Relaxed surfaces of Ti5Sn3O (P63/mcm)

Miller indices refer to the conventional cell with roughly a = 8.1 Å, c = 5.4 Å. A slab's termination, or an adsorbate's site, needn't be the most stable one. Unless it was free, the lattice is the bulk crystal's, which may come from another functional.

A (0001) slab (8 O, 24 Sn and 40 Ti atoms), relaxed in r2SCAN:
72
Lattice="8.0073 0 0 0 13.869 0 0 0 25.4817" pbc="T T F"
Ti 0.014 4.613 7.414
Ti 3.986 11.575 7.402
O 4.069 6.929 7.883
Sn 3.131 0.09 8.367
Sn 6.307 2.726 8.359
Sn 2.45 4.02 8.429
Sn 7.38 7.03 8.42
Sn 2.296 9.751 8.438
Sn 6.462 11.044 8.363
Ti 4.926 5.486 8.878
Ti 2.384 6.893 8.886
Ti 4.844 8.42 8.891
Ti 0.842 1.596 9.029
Ti 0.898 12.308 9.028
Ti 6.092 13.827 8.992
Ti 4.015 2.253 9.887
Ti 7.997 9.292 9.89
O 7.952 0.004 9.989
Ti 7.999 4.574 9.967
Ti 4.013 11.615 9.964
O 4.021 6.924 10.302
Sn 5.604 4.078 11.333
Sn 0.733 6.957 11.297
Sn 5.646 9.763 11.334
Sn 4.724 0.026 11.418
Ti 7.124 1.567 11.408
Sn 1.682 2.83 11.377
Ti 5.804 6.912 11.448
Sn 1.64 11.013 11.378
Ti 7.102 12.323 11.407
Ti 1.797 13.855 11.422
Ti 3.095 5.401 11.471
Ti 3.128 8.476 11.475
O 0.01 0.001 12.634
Ti 7.997 4.621 12.686
Ti 4.014 11.558 12.731
Ti 4.014 2.313 12.796
O 3.993 6.934 12.848
Ti 7.997 9.245 12.751
Ti 6.207 0.022 14.034
Ti 0.908 1.533 14.011
Ti 0.876 12.327 14.007
Sn 6.407 2.856 14.149
Sn 2.321 4.105 14.105
Ti 4.887 5.368 14.073
Ti 2.207 6.949 14.06
Sn 7.287 6.908 14.064
Ti 4.909 8.481 14.075
Sn 2.364 9.79 14.104
Sn 6.364 11.04 14.148
Sn 3.27 13.847 14.185
O 7.99 0.01 15.18
Ti 4.012 2.361 15.515
O 4.059 6.931 15.493
Ti 7.998 9.188 15.518
Ti 7.996 4.681 15.595
Ti 4.014 11.511 15.592
Ti 3.162 5.339 16.453
Ti 5.919 6.977 16.49
Ti 3.106 8.495 16.453
Ti 1.62 0.042 16.596
Ti 7.085 1.448 16.603
Ti 7.167 12.384 16.591
Sn 1.707 11.053 17.044
Sn 1.553 2.915 17.053
Sn 5.704 4.209 17.122
Sn 0.873 6.844 17.115
Sn 5.549 9.76 17.119
Sn 4.631 13.774 17.062
O 7.942 0.006 17.598
Ti 3.989 2.322 18.067
Ti 0.017 9.229 18.08

A (0001) slab (4 O, 12 Sn and 20 Ti atoms), relaxed in r2SCAN with the first 18 atoms held:
36
Lattice="8.0073 0 0 -4.0036 6.9345 0 0 0 24.134" pbc="T T F"
Sn 3.233 0 10.045
Ti 6.242 0 10.045
Ti 0.883 1.529 10.045
Sn -1.617 2.8 10.045
Sn 2.387 4.134 10.045
Ti -3.121 5.406 10.045
O 0 0 11.393
Ti 4.004 2.312 11.393
Ti 0 4.623 11.393
Ti 1.765 0 12.741
Sn 4.774 0 12.741
Ti -0.883 1.529 12.741
Sn 1.617 2.8 12.741
Sn -2.387 4.134 12.741
Ti 3.121 5.406 12.741
O 0 0 14.089
Ti 4.004 2.312 14.089
Ti 0 4.623 14.089
Sn 4.826 0 7.145
Sn 1.591 2.755 7.145
Sn -2.413 4.179 7.145
Ti 1.803 0 7.66
Ti -0.901 1.561 7.66
Ti 3.102 5.373 7.66
Ti 4.004 2.312 8.512
Ti 0 4.623 8.512
O 0 0 8.676
Ti 6.326 0 15.353
Ti 0.841 1.456 15.353
Ti -3.163 5.478 15.353
Sn 3.299 0 15.623
Sn -1.649 2.857 15.623
Sn 2.354 4.078 15.623
O 0 0 16.416
Ti 4.004 2.312 16.749
Ti 0 4.623 16.749

A (11-22) slab (10 O, 30 Sn and 50 Ti atoms), relaxed in r2SCAN:
90
Lattice="9.6529 0 0 0 13.869 0 0 0 25.0193" pbc="T T F"
Sn 6.363 0 7.242
Sn 5.588 4.171 7.552
Sn 5.588 9.698 7.552
Ti 1.703 1.514 7.908
Sn 0.188 4.133 7.883
Sn 0.188 9.736 7.883
Ti 1.703 12.355 7.908
Ti 7.621 2.407 7.955
Ti 2.917 4.465 7.973
Ti 2.917 9.404 7.973
Ti 7.621 11.462 7.955
O 3.011 0 8.07
Ti 5.843 6.935 8.233
O 7.782 6.935 8.342
Sn 9.073 0 8.403
Ti 0.141 6.935 8.526
Ti 4.474 1.494 8.793
Ti 4.474 12.375 8.793
Sn 2.991 6.935 9.23
Ti 7.775 5.28 9.631
Ti 7.775 8.589 9.631
Ti 9.348 2.312 10.115
Ti 9.348 11.557 10.115
Ti 2.27 0 10.245
Sn 2.44 2.855 10.161
Ti 4.489 4.687 10.218
Ti 4.489 9.182 10.218
Sn 2.44 11.014 10.161
O 4.453 0 10.326
Ti 6.721 0 10.384
O 9.35 6.935 10.435
Sn 6.562 2.79 10.46
Sn 6.562 11.079 10.46
Ti 1.23 5.42 10.993
Sn 5.914 6.935 11.018
Ti 1.23 8.449 10.993
Sn 9.409 0 11.696
Ti 4.55 1.527 11.934
Ti 4.55 12.342 11.934
Sn 8.741 4.107 12.237
Sn 8.741 9.762 12.237
Ti 8.599 6.935 12.418
O 6.021 0 12.51
Ti 1.195 2.254 12.51
Ti 6.021 4.596 12.51
O 1.195 6.935 12.51
Ti 6.021 9.273 12.51
Ti 1.195 11.615 12.51
Ti 3.443 6.935 12.602
Sn 3.302 4.107 12.782
Sn 3.302 9.762 12.782
Ti 7.493 1.527 13.085
Ti 7.493 12.342 13.085
Sn 2.634 0 13.323
Ti 1.16 5.42 14.026
Sn 6.128 6.935 14.001
Ti 1.16 8.449 14.026
Ti 5.322 0 14.635
Sn 5.481 2.79 14.559
O 2.692 6.935 14.584
Sn 5.481 11.079 14.559
O 7.59 0 14.694
Ti 0.12 0 14.775
Ti 7.553 4.687 14.801
Ti 7.553 9.182 14.801
Ti 2.694 2.312 14.905
Sn 9.603 2.855 14.859
Sn 9.603 11.014 14.859
Ti 2.694 11.557 14.905
Ti 4.268 5.28 15.388
Ti 4.268 8.589 15.388
Sn 9.052 6.935 15.789
Ti 7.568 1.494 16.227
Ti 7.568 12.375 16.227
Ti 2.249 6.935 16.493
Sn 2.969 0 16.617
O 4.261 6.935 16.678
Ti 6.2 6.935 16.786
O 9.031 0 16.949
Ti 9.126 4.465 17.047
Ti 9.126 9.404 17.047
Ti 0.686 1.514 17.111
Ti 4.421 2.407 17.065
Sn 2.202 4.133 17.137
Sn 2.202 9.736 17.137
Ti 4.421 11.462 17.065
Ti 0.686 12.355 17.111
Sn 6.455 4.171 17.467
Sn 6.455 9.698 17.467
Sn 5.68 0 17.777

A (10-12) slab (10 O, 30 Sn and 50 Ti atoms), relaxed in r2SCAN:
90
Lattice="8.0073 0 0 0 14.8799 0 0 0 27.2616" pbc="T T F"
Sn 6.427 3.988 7.508
Sn 5.521 11.264 7.465
O 8.005 1.046 7.907
Sn 3.3 1.314 8.109
Ti 0.138 6.096 8.097
Ti 3.934 13.518 8.084
Sn 0.913 8.746 8.158
Ti 0.777 2.749 8.418
Ti 3.207 10.247 8.554
Ti 6.304 1.467 8.84
Ti 3.959 3.857 8.879
Ti 5.946 8.923 8.923
Ti 7.95 11.233 8.916
Ti 0.851 0.055 9.327
Sn 5.605 6.17 9.321
Sn 6.352 13.539 9.422
Ti 3.121 7.463 9.512
Sn 2.29 12.449 9.931
Sn 1.664 4.985 9.98
O 4.105 9.255 10.001
O 7.967 1.957 10.131
Ti 3.983 14.672 10.549
Ti 8.001 7.246 10.553
Ti 4.872 11.282 10.623
Ti 7.124 3.888 10.672
Sn 4.74 2.428 11.092
Ti 1.763 2.427 11.185
Ti 2.229 9.864 11.196
Sn 7.264 9.86 11.189
Ti 4.011 5.119 11.451
Ti 7.99 12.518 11.469
Ti 7.081 0.97 11.756
Ti 4.89 8.417 11.782
Sn 1.638 14.671 12.104
Sn 2.336 7.232 12.19
O 3.971 10.353 12.405
O 8.006 2.916 12.451
Sn 6.389 6.029 12.542
Sn 5.597 13.458 12.52
Ti 0.888 4.838 13.093
Ti 3.094 12.278 13.054
Ti 4.026 0.763 13.19
Ti 7.97 8.183 13.25
Sn 3.265 3.418 13.631
Ti 6.222 3.418 13.631
Sn 0.737 10.858 13.631
Ti 5.76 10.858 13.631
Ti 7.97 13.533 14.011
Ti 4.026 6.073 14.071
Ti 0.888 1.998 14.169
Ti 3.094 9.438 14.208
Sn 6.389 0.807 14.719
Sn 5.597 8.257 14.742
O 8.006 3.919 14.811
O 3.971 11.363 14.857
Sn 2.336 14.483 15.072
Sn 1.638 7.045 15.157
Ti 7.081 5.865 15.505
Ti 4.89 13.298 15.48
Ti 4.011 1.717 15.811
Ti 7.99 9.197 15.793
Ti 1.763 4.408 16.077
Ti 2.229 11.852 16.066
Sn 7.264 11.855 16.073
Sn 4.74 4.407 16.17
Ti 7.124 2.947 16.589
Ti 4.872 10.434 16.638
Ti 3.983 7.044 16.713
Ti 8.001 14.47 16.708
O 7.967 4.879 17.13
Sn 1.664 1.851 17.281
Sn 2.29 9.267 17.33
O 4.105 12.461 17.261
Ti 3.121 14.253 17.749
Sn 6.352 8.177 17.839
Sn 5.605 0.666 17.941
Ti 0.851 6.781 17.934
Ti 7.95 10.482 18.346
Ti 5.946 12.792 18.338
Ti 3.959 2.978 18.383
Ti 6.304 5.369 18.421
Ti 3.207 11.468 18.708
Ti 0.777 4.086 18.844
Sn 0.913 12.969 19.103
Ti 0.138 0.739 19.165
Sn 3.3 5.521 19.152
Ti 3.934 8.197 19.177
O 8.005 5.79 19.354
Sn 6.427 2.848 19.754
Sn 5.521 10.451 19.797

A (10-11) slab (6 O, 18 Sn and 30 Ti atoms), relaxed in r2SCAN with the first 20 atoms held:
54
Lattice="8.0073 0 0 4.0036 8.7834 0 0 0 26.9393" pbc="T T F"
Ti 7.125 8.651 11.077
Sn 6.391 3.579 11.606
Ti 8.007 1.313 11.661
Sn 4.774 7.444 12.015
Ti 9.773 7.444 12.015
Sn 2.387 2.526 12.425
Ti 4.004 4.792 12.37
Ti 7.125 6.237 12.954
O 8.007 8.272 13.079
Ti 4.886 1.522 13.205
Sn 9.624 5.234 13.734
Ti 8.007 2.967 13.789
Ti 2.238 0.315 14.143
Sn 7.237 0.315 14.143
Ti 4.004 6.447 14.498
Sn 5.62 4.18 14.553
Ti 8.89 7.892 15.082
O 4.004 1.143 15.208
Ti 3.121 3.177 15.333
Sn 6.391 6.888 15.862
Sn 6.371 0.225 7.267
Ti 3.893 6.744 7.394
Sn 4.671 4.111 7.523
Ti 4.067 1.412 8.002
Sn 6.399 7.938 7.99
Ti 9.733 4.357 8.23
Ti 6.979 2.978 8.905
O 7.993 4.917 8.889
Ti 8.86 6.988 9.134
Sn 1.577 1.863 9.306
Ti 3.995 8.402 9.496
Ti 6.266 5.739 9.816
Sn 3.289 5.798 9.924
Ti 3.999 3.105 10.177
Sn 5.604 0.832 10.265
Ti 8.935 4.563 10.88
O 8.002 6.585 10.989
Ti 7.987 4.603 15.98
Ti 5.744 1.906 16.22
Sn 8.743 1.95 16.271
Sn 10.374 5.865 16.574
Ti 3.944 8.115 16.754
Ti 3.111 0.717 17.162
O 3.99 2.832 17.155
Ti 4.955 4.914 17.419
Ti 2.202 3.614 18.11
Ti 8.143 6.393 18.071
Sn 9.63 8.726 18.528
Ti 8.212 1.07 18.825
Sn 7.404 3.771 18.765
Ti 4.843 2.66 18.883
Sn 5.739 7.535 18.993
Ti 3.259 6.253 19.147
O 3.782 4.366 19.208
